Relaxed structures: P212121 BaSiO3(001) on P21/c Ca3WO6(001)

4 cells of BaSiO3(001) on 3 of Ca3WO6(001), with [010] along [100]; the film is strained by −1.1% and −4.6% in the plane and +2.6% along its normal. The learned potential PET-MAD placed the film on the substrate, for up to three pairs of terminations. DFT then relaxed up to 6 Å on each side of the interface, with the rest of the substrate held and the rest of the film rigid, and the same atoms of each slab alone.

The interface (24 Ba, 45 Ca, 162 O, 24 Si and 15 W atoms), relaxed in r2SCAN+rVV10:
270
Lattice="5.5181 0 0 0 17.4341 0 0 0 51.2" pbc="T T F"
O 0.948 4.418 6.754
O 0.948 10.23 6.754
O 0.948 16.041 6.754
O 1.636 1.131 7.284
Ca 2.792 3.073 7.323
O 1.636 6.942 7.284
Ca 2.792 8.884 7.323
O 1.636 12.753 7.284
Ca 2.792 14.696 7.323
W 0.288 5.799 7.722
W 0.288 11.61 7.722
W 0.288 17.421 7.722
O 4.601 1.487 7.917
O 4.601 7.299 7.917
O 4.601 13.11 7.917
O 4.194 4.713 8.029
O 4.194 10.525 8.029
O 4.194 16.336 8.029
Ca 3.065 0.414 9.384
Ca 5.452 3.156 9.443
O 0.895 5.412 9.393
Ca 3.065 6.225 9.384
Ca 5.452 8.967 9.443
O 0.895 11.223 9.393
Ca 3.065 12.037 9.384
Ca 5.452 14.778 9.443
O 0.895 17.035 9.393
O 2.243 2.665 9.628
O 2.243 8.477 9.628
O 2.243 14.288 9.628
O 3.798 4.499 10.922
O 3.798 10.31 10.922
O 3.798 16.121 10.922
O 4.402 1.844 11.003
O 4.402 7.655 11.003
O 4.402 13.466 11.003
W 2.839 2.919 11.438
W 2.839 8.73 11.438
W 2.839 14.542 11.438
Ca 0.091 5.791 11.512
Ca 0.091 11.603 11.512
Ca 0.091 17.414 11.512
O 1.284 3.921 11.859
O 1.284 9.733 11.859
O 1.284 15.544 11.859
O 1.936 1.302 12.022
O 1.936 7.113 12.022
O 1.936 12.925 12.022
O 3.485 3.217 13.25
O 3.485 9.028 13.25
O 3.485 14.84 13.25
Ca 0.178 2.558 13.399
Ca 0.178 8.369 13.399
Ca 0.178 14.181 13.399
Ca 2.752 5.464 13.495
Ca 2.752 11.275 13.495
Ca 2.752 17.086 13.495
O 4.964 0.311 13.644
O 4.964 6.122 13.644
O 4.964 11.934 13.644
O 0.994 4.208 14.872
O 0.994 10.019 14.872
O 0.994 15.83 14.872
O 1.647 1.016 15.034
O 1.647 6.827 15.034
O 1.647 12.639 15.034
W 0.073 0 15.438
Ca 2.833 2.906 15.438
W 0.073 5.811 15.438
Ca 2.833 8.717 15.438
W 0.073 11.623 15.438
Ca 2.833 14.528 15.438
O 4.019 4.796 15.843
O 4.019 10.607 15.843
O 4.019 16.418 15.843
O 4.671 1.604 16.005
O 4.671 7.415 16.005
O 4.671 13.226 16.005
O 0.702 5.5 17.233
O 0.702 11.312 17.233
O 0.702 17.123 17.233
Ca 2.913 0.348 17.382
Ca 2.913 6.159 17.382
Ca 2.913 11.97 17.382
Ca 5.487 3.253 17.479
Ca 5.487 9.065 17.479
Ca 5.487 14.876 17.479
O 2.18 2.595 17.627
O 2.18 8.406 17.627
O 2.18 14.217 17.627
O 3.729 4.509 18.856
O 3.729 10.321 18.856
O 3.729 16.132 18.856
O 4.381 1.89 19.018
O 4.381 7.701 19.018
O 4.381 13.513 19.018
Ca 0.049 0 19.422
W 2.808 2.906 19.422
Ca 0.049 5.811 19.422
W 2.808 8.717 19.422
Ca 0.049 11.623 19.422
W 2.808 14.528 19.422
O 1.235 3.921 19.826
O 1.235 9.733 19.826
O 1.235 15.544 19.826
O 1.887 1.302 19.989
O 1.887 7.113 19.989
O 1.887 12.925 19.989
O 3.425 3.231 21.226
O 3.465 9.032 21.19
O 3.425 14.838 21.219
Ca 0.121 14.187 21.334
Ca 0.114 2.545 21.353
Ca 2.72 5.487 21.402
Ca 0.131 8.336 21.369
Ca 2.731 11.288 21.421
Ca 2.711 17.069 21.4
O 4.929 0.266 21.602
O 4.907 11.976 21.596
O 4.938 6.065 21.673
O 0.927 4.177 22.782
O 0.926 9.997 22.811
O 0.989 15.835 22.798
O 1.621 12.634 22.928
O 1.63 1.033 22.971
O 1.661 6.807 23.027
Ca 2.796 8.774 23.337
W 0.058 11.678 23.403
W 0.064 17.399 23.387
Ca 2.757 3.064 23.492
W 0.115 5.763 23.489
Ca 2.756 14.504 23.514
O 4.001 10.604 23.763
O 4.61 1.591 23.891
O 4.04 16.369 23.862
O 4.68 7.407 23.957
O 4.635 13.234 24.02
O 4.074 4.799 24.081
Ca 2.795 0.53 24.9
Ca 0.047 9.125 25.116
O 0.679 11.294 25.119
O 0.894 5.385 25.18
Ca 2.919 6.526 25.243
Ca 2.856 11.869 25.245
O 0.733 17.128 25.157
Ca 5.479 3.112 25.368
Ca 5.483 14.941 25.436
O 2.158 8.618 25.481
O 2.073 2.512 25.634
O 2.01 14.021 25.607
O 4.001 6.774 27.32
O 4.424 2.585 27.385
O 3.948 11.29 27.38
O 4.236 15.633 27.414
Ba 2.323 4.374 27.667
Ba 2.273 8.981 27.941
Ba 2.265 0.321 27.982
Ba 2.295 13.481 28.031
O 1.048 6.742 28.4
Si 4.997 6.5 28.548
O 0.997 11.293 28.509
Si 4.95 10.998 28.602
Si 5.114 2.233 28.774
Si 5.041 15.361 28.763
O 1.093 15.684 28.762
O 1.179 2.46 28.867
O 4.803 4.913 29.005
O 4.848 9.366 28.965
O 4.846 0.621 29.076
O 4.904 13.742 29.115
O 4.484 7.15 30.013
O 4.386 11.531 30.094
O 4.412 2.787 30.173
O 4.377 15.898 30.189
Si 4.313 4.414 30.514
Si 4.393 8.744 30.456
Si 4.319 0.077 30.569
Si 4.391 13.116 30.58
O 2.768 0.389 30.763
O 2.769 4.706 30.754
O 2.852 9.035 30.758
O 2.871 13.466 30.909
Ba 1.529 6.824 31.396
Ba 1.569 11.174 31.42
Ba 1.495 2.525 31.537
Ba 1.511 15.564 31.523
O 5.317 4.732 31.719
O 5.401 9.034 31.665
O 5.328 0.356 31.771
O 5.438 13.348 31.764
O 2.667 2.59 33.852
O 2.667 6.948 33.852
O 2.667 11.307 33.852
O 2.667 15.665 33.852
Ba 4.359 0.483 34.176
Ba 4.359 4.842 34.176
Ba 4.359 9.2 34.176
Ba 4.359 13.559 34.176
O 0.123 2.62 34.84
O 0.123 6.978 34.84
O 0.123 11.337 34.84
O 0.123 15.695 34.84
Si 1.675 2.901 35.066
Si 1.675 7.26 35.066
Si 1.675 11.618 35.066
Si 1.675 15.977 35.066
O 1.777 0.155 35.436
O 1.777 4.513 35.436
O 1.777 8.872 35.436
O 1.777 13.231 35.436
O 2.181 2.332 36.549
O 2.181 6.691 36.549
O 2.181 11.049 36.549
O 2.181 15.408 36.549
Si 2.285 0.717 36.919
Si 2.285 5.076 36.919
Si 2.285 9.435 36.919
Si 2.285 13.793 36.919
O 3.829 0.393 37.144
O 3.829 4.751 37.144
O 3.829 9.11 37.144
O 3.829 13.468 37.144
Ba 5.117 2.642 37.821
Ba 5.117 7 37.821
Ba 5.117 11.359 37.821
Ba 5.117 15.717 37.821
O 1.29 0.445 38.14
O 1.29 4.804 38.14
O 1.29 9.162 38.14
O 1.29 13.521 38.14
O 4.077 2.541 40.223
O 4.077 6.9 40.223
O 4.077 11.258 40.223
O 4.077 15.617 40.223
Ba 2.356 0.29 40.563
Ba 2.356 4.648 40.563
Ba 2.356 9.007 40.563
Ba 2.356 13.365 40.563
O 1.082 2.518 41.321
O 1.082 6.877 41.321
O 1.082 11.235 41.321
O 1.082 15.594 41.321
Si 5.032 2.222 41.465
Si 5.032 6.58 41.465
Si 5.032 10.939 41.465
Si 5.032 15.297 41.465
O 4.887 0.606 41.793
O 4.887 4.965 41.793
O 4.887 9.323 41.793
O 4.887 13.682 41.793
O 4.498 2.788 42.935
O 4.498 7.146 42.935
O 4.498 11.505 42.935
O 4.498 15.863 42.935
Si 4.43 0.055 43.317
Si 4.43 4.414 43.317
Si 4.43 8.773 43.317
Si 4.43 13.131 43.317
O 2.876 0.352 43.536
O 2.876 4.71 43.536
O 2.876 9.069 43.536
O 2.876 13.427 43.536
Ba 1.551 2.472 44.151
Ba 1.551 6.83 44.151
Ba 1.551 11.189 44.151
Ba 1.551 15.547 44.151
O 5.507 0.349 44.442
O 5.507 4.708 44.442
O 5.507 9.066 44.442
O 5.507 13.425 44.442

The strained slab of P212121 BaSiO3(001) alone (24 Ba, 72 O and 24 Si atoms), relaxed in r2SCAN+rVV10:
120
Lattice="5.5181 0 0 0 17.4341 0 0 0 30.24" pbc="T T F"
O 3.976 2.517 6.663
O 3.975 6.876 6.663
O 3.975 11.234 6.663
O 3.976 15.593 6.663
Ba 2.396 0.287 6.979
Ba 2.397 4.646 6.978
Ba 2.396 9.004 6.979
Ba 2.397 13.363 6.979
O 1.083 2.522 7.595
O 1.082 6.879 7.594
O 1.082 11.239 7.594
O 1.083 15.597 7.595
Si 5.043 2.226 7.799
Si 5.043 6.584 7.799
Si 5.043 10.943 7.799
Si 5.043 15.301 7.8
O 4.968 0.6 8.18
O 4.966 4.958 8.18
O 4.968 9.317 8.18
O 4.966 13.675 8.18
O 4.576 2.775 9.318
O 4.577 7.134 9.318
O 4.576 11.492 9.318
O 4.576 15.851 9.319
Si 4.431 0.033 9.649
Si 4.431 4.392 9.649
Si 4.431 8.75 9.649
Si 4.431 13.109 9.649
O 2.862 0.328 9.788
O 2.861 4.687 9.79
O 2.862 9.045 9.788
O 2.862 13.403 9.79
Ba 1.583 2.458 10.554
Ba 1.583 6.817 10.554
Ba 1.584 11.175 10.554
Ba 1.584 15.534 10.554
O 5.389 0.349 10.89
O 5.39 4.707 10.89
O 5.389 9.066 10.89
O 5.39 13.424 10.89
O 2.662 2.572 12.974
O 2.662 6.93 12.974
O 2.662 11.289 12.974
O 2.662 15.647 12.974
Ba 4.354 0.465 13.299
Ba 4.354 4.824 13.299
Ba 4.354 9.182 13.299
Ba 4.354 13.541 13.299
O 0.117 2.602 13.962
O 0.117 6.96 13.962
O 0.117 11.319 13.962
O 0.117 15.677 13.962
Si 1.67 2.883 14.188
Si 1.67 7.242 14.188
Si 1.67 11.6 14.188
Si 1.67 15.958 14.188
O 1.772 0.137 14.558
O 1.772 4.495 14.558
O 1.772 8.854 14.558
O 1.772 13.213 14.558
O 2.176 2.314 15.671
O 2.176 6.673 15.671
O 2.176 11.031 15.671
O 2.176 15.39 15.671
Si 2.28 0.699 16.042
Si 2.28 5.058 16.042
Si 2.28 9.416 16.042
Si 2.28 13.775 16.042
O 3.824 0.375 16.266
O 3.824 4.733 16.266
O 3.824 9.092 16.266
O 3.824 13.45 16.266
Ba 5.112 2.624 16.943
Ba 5.112 6.982 16.943
Ba 5.112 11.341 16.943
Ba 5.112 15.699 16.943
O 1.285 0.427 17.262
O 1.285 4.786 17.262
O 1.285 9.144 17.262
O 1.285 13.503 17.262
O 4.072 2.523 19.345
O 4.072 6.882 19.345
O 4.072 11.24 19.345
O 4.072 15.599 19.345
Ba 2.351 0.272 19.686
Ba 2.351 4.63 19.686
Ba 2.351 8.989 19.686
Ba 2.351 13.347 19.686
O 1.077 2.5 20.443
O 1.077 6.858 20.443
O 1.077 11.217 20.443
O 1.077 15.575 20.443
Si 5.027 2.204 20.587
Si 5.027 6.562 20.587
Si 5.027 10.921 20.587
Si 5.027 15.279 20.587
O 4.882 0.588 20.915
O 4.882 4.947 20.915
O 4.882 9.305 20.915
O 4.882 13.664 20.915
O 4.493 2.77 22.057
O 4.493 7.128 22.057
O 4.493 11.487 22.057
O 4.493 15.845 22.057
Si 4.425 0.037 22.439
Si 4.425 4.396 22.439
Si 4.425 8.755 22.439
Si 4.425 13.113 22.439
O 2.871 0.334 22.658
O 2.871 4.692 22.658
O 2.871 9.051 22.658
O 2.871 13.409 22.658
Ba 1.546 2.454 23.273
Ba 1.546 6.812 23.273
Ba 1.546 11.171 23.273
Ba 1.546 15.529 23.273
O 5.502 0.331 23.564
O 5.502 4.689 23.564
O 5.502 9.048 23.564
O 5.502 13.406 23.564

The interface (24 Ba, 45 Ca, 162 O, 24 Si and 15 W atoms), relaxed in r2SCAN+rVV10:
270
Lattice="5.5181 0 0 0 17.4341 0 0 0 51.2" pbc="T T F"
O 0.672 5.48 6.782
O 0.672 11.291 6.782
O 0.672 17.102 6.782
Ca 2.68 0.311 7.122
O 2.389 2.595 7.104
Ca 0.253 3.37 7.147
Ca 2.68 6.123 7.122
O 2.389 8.407 7.104
Ca 0.253 9.181 7.147
Ca 2.68 11.934 7.122
O 2.389 14.218 7.104
Ca 0.253 14.993 7.147
O 3.769 4.553 8.398
O 3.769 10.365 8.398
O 3.769 16.176 8.398
O 4.558 1.985 8.581
O 4.558 7.796 8.581
O 4.558 13.608 8.581
Ca 0.073 0.022 8.909
W 2.929 2.909 8.904
Ca 0.073 5.834 8.909
W 2.929 8.72 8.904
Ca 0.073 11.645 8.909
W 2.929 14.532 8.904
O 1.299 3.881 9.287
O 1.299 9.692 9.287
O 1.299 15.504 9.287
O 2.031 1.234 9.387
O 2.031 7.046 9.387
O 2.031 12.857 9.387
O 3.476 3.202 10.732
O 3.476 9.013 10.732
O 3.476 14.825 10.732
Ca 0.183 2.562 10.858
Ca 0.183 8.374 10.858
Ca 0.183 14.185 10.858
Ca 2.757 5.456 10.956
Ca 2.757 11.267 10.956
Ca 2.757 17.079 10.956
O 4.964 0.319 11.117
O 4.964 6.13 11.117
O 4.964 11.942 11.117
O 0.994 4.208 12.334
O 0.994 10.019 12.334
O 0.994 15.83 12.334
O 1.647 1.016 12.496
O 1.647 6.827 12.496
O 1.647 12.639 12.496
W 0.073 0 12.9
Ca 2.833 2.906 12.9
W 0.073 5.811 12.9
Ca 2.833 8.717 12.9
W 0.073 11.623 12.9
Ca 2.833 14.528 12.9
O 4.019 4.796 13.305
O 4.019 10.607 13.305
O 4.019 16.418 13.305
O 4.671 1.604 13.467
O 4.671 7.415 13.467
O 4.671 13.226 13.467
O 0.702 5.5 14.695
O 0.702 11.312 14.695
O 0.702 17.123 14.695
Ca 2.913 0.348 14.844
Ca 2.913 6.159 14.844
Ca 2.913 11.97 14.844
Ca 5.487 3.253 14.94
Ca 5.487 9.065 14.94
Ca 5.487 14.876 14.94
O 2.18 2.595 15.089
O 2.18 8.406 15.089
O 2.18 14.217 15.089
O 3.729 4.509 16.317
O 3.729 10.321 16.317
O 3.729 16.132 16.317
O 4.381 1.89 16.48
O 4.381 7.701 16.48
O 4.381 13.513 16.48
Ca 0.049 0 16.884
W 2.808 2.906 16.884
Ca 0.049 5.811 16.884
W 2.808 8.717 16.884
Ca 0.049 11.623 16.884
W 2.808 14.528 16.884
O 1.235 3.921 17.288
O 1.235 9.733 17.288
O 1.235 15.544 17.288
O 1.887 1.302 17.45
O 1.887 7.113 17.45
O 1.887 12.925 17.45
O 3.436 3.217 18.679
O 3.436 9.028 18.679
O 3.436 14.84 18.679
Ca 0.129 2.558 18.827
Ca 0.129 8.369 18.827
Ca 0.129 14.181 18.827
Ca 2.703 5.464 18.924
Ca 2.703 11.275 18.924
Ca 2.703 17.086 18.924
O 4.915 0.311 19.073
O 4.915 6.122 19.073
O 4.915 11.934 19.073
O 0.945 4.208 20.301
O 0.945 10.019 20.301
O 0.945 15.83 20.301
O 1.596 1.006 20.441
O 1.586 6.833 20.421
O 1.583 12.657 20.443
Ca 2.787 2.87 20.782
Ca 2.795 8.7 20.771
Ca 2.786 14.517 20.812
W 0.048 0.004 20.898
W 0.049 5.83 20.885
W 0.038 11.642 20.897
O 3.99 4.752 21.307
O 3.982 10.579 21.298
O 3.999 16.363 21.333
O 4.594 1.592 21.377
O 4.589 7.4 21.407
O 4.583 13.215 21.452
O 0.665 5.552 22.68
O 0.666 11.362 22.674
O 0.65 17.18 22.697
Ca 5.331 3.324 22.808
Ca 5.354 9.132 22.833
Ca 2.938 0.202 22.897
O 1.955 2.565 22.905
Ca 2.953 6.052 22.891
O 1.992 8.362 22.86
Ca 2.931 11.925 22.888
O 2.035 14.323 23.009
Ca 5.329 14.927 22.969
O 4.241 1.82 24.171
O 3.841 10.211 24.239
O 3.862 4.356 24.341
O 4.252 7.657 24.29
O 4.194 13.418 24.417
O 3.899 16.034 24.441
W 2.664 2.863 24.534
W 2.655 8.726 24.492
W 2.659 14.554 24.695
Ca 0.008 0.281 25.23
Ca 0.033 5.93 25.213
O 1.421 9.872 25.167
O 1.455 4.019 25.298
Ca 5.452 11.591 25.313
O 1.977 7.3 25.447
O 1.487 15.792 25.372
O 2.072 1.433 25.512
O 1.84 13.117 25.519
O 4.731 1.396 27.245
O 4.648 5.993 27.324
O 4.671 10.563 27.341
O 4.372 14.718 27.532
Ba 2.753 16.817 27.705
Ba 2.758 3.685 27.843
Ba 2.753 8.082 27.894
Ba 2.747 12.522 27.944
Si 0.003 1.254 28.63
Si 0.006 5.674 28.62
O 1.587 5.926 28.568
Si 5.51 10.112 28.629
O 1.578 10.324 28.628
O 1.477 14.754 28.568
O 1.567 1.596 28.674
Si 5.432 14.445 28.69
O 5.289 8.482 28.944
O 5.329 4.064 28.965
O 5.368 12.813 29.059
O 5.353 17.098 29.056
O 4.804 1.889 29.999
O 4.936 6.277 30.053
O 4.896 10.622 30.1
O 4.921 14.952 30.215
Si 4.787 3.486 30.437
Si 4.82 7.888 30.444
Si 4.839 12.229 30.525
Si 4.806 16.572 30.535
O 3.242 3.841 30.636
O 3.26 8.148 30.675
O 3.257 16.886 30.733
O 3.293 12.544 30.769
Ba 1.984 1.565 31.416
Ba 1.968 5.932 31.426
Ba 2.003 10.305 31.425
Ba 1.982 14.674 31.416
O 0.255 3.759 31.664
O 0.293 8.171 31.664
O 0.33 12.475 31.74
O 0.281 16.92 31.741
O 3.114 1.696 33.815
O 3.114 6.055 33.815
O 3.114 10.413 33.815
O 3.114 14.772 33.815
Ba 4.806 3.948 34.139
Ba 4.806 8.307 34.139
Ba 4.806 12.665 34.139
Ba 4.806 17.024 34.139
O 0.569 1.726 34.803
O 0.569 6.085 34.803
O 0.569 10.443 34.803
O 0.569 14.802 34.803
Si 2.121 2.007 35.029
Si 2.121 6.366 35.029
Si 2.121 10.725 35.029
Si 2.121 15.083 35.029
O 2.224 3.62 35.399
O 2.224 7.979 35.399
O 2.224 12.337 35.399
O 2.224 16.695 35.399
O 2.628 1.439 36.512
O 2.628 5.797 36.512
O 2.628 10.156 36.512
O 2.628 14.514 36.512
Si 2.731 4.183 36.883
Si 2.731 8.541 36.883
Si 2.731 12.899 36.883
Si 2.731 17.258 36.883
O 4.276 3.858 37.107
O 4.276 8.216 37.107
O 4.276 12.575 37.107
O 4.276 16.933 37.107
Ba 0.045 1.748 37.784
Ba 0.045 6.107 37.784
Ba 0.045 10.465 37.784
Ba 0.045 14.824 37.784
O 1.737 3.91 38.103
O 1.737 8.269 38.103
O 1.737 12.627 38.103
O 1.737 16.986 38.103
O 4.524 1.648 40.186
O 4.524 6.006 40.186
O 4.524 10.365 40.186
O 4.524 14.723 40.186
Ba 2.803 3.755 40.526
Ba 2.803 8.113 40.526
Ba 2.803 12.472 40.526
Ba 2.803 16.83 40.526
O 1.529 1.624 41.284
O 1.529 5.983 41.284
O 1.529 10.341 41.284
O 1.529 14.7 41.284
Si 5.478 1.328 41.428
Si 5.478 5.687 41.428
Si 5.478 10.045 41.428
Si 5.478 14.404 41.428
O 5.334 4.071 41.756
O 5.334 8.43 41.756
O 5.334 12.788 41.756
O 5.334 17.147 41.756
O 4.945 1.894 42.898
O 4.945 6.253 42.898
O 4.945 10.611 42.898
O 4.945 14.97 42.898
Si 4.877 3.52 43.28
Si 4.877 7.879 43.28
Si 4.877 12.238 43.28
Si 4.877 16.596 43.28
O 3.322 3.817 43.499
O 3.322 8.175 43.499
O 3.322 12.534 43.499
O 3.322 16.892 43.499
Ba 1.998 1.578 44.114
Ba 1.998 5.937 44.114
Ba 1.998 10.295 44.114
Ba 1.998 14.654 44.114
O 0.435 3.814 44.405
O 0.435 8.172 44.405
O 0.435 12.531 44.405
O 0.435 16.89 44.405
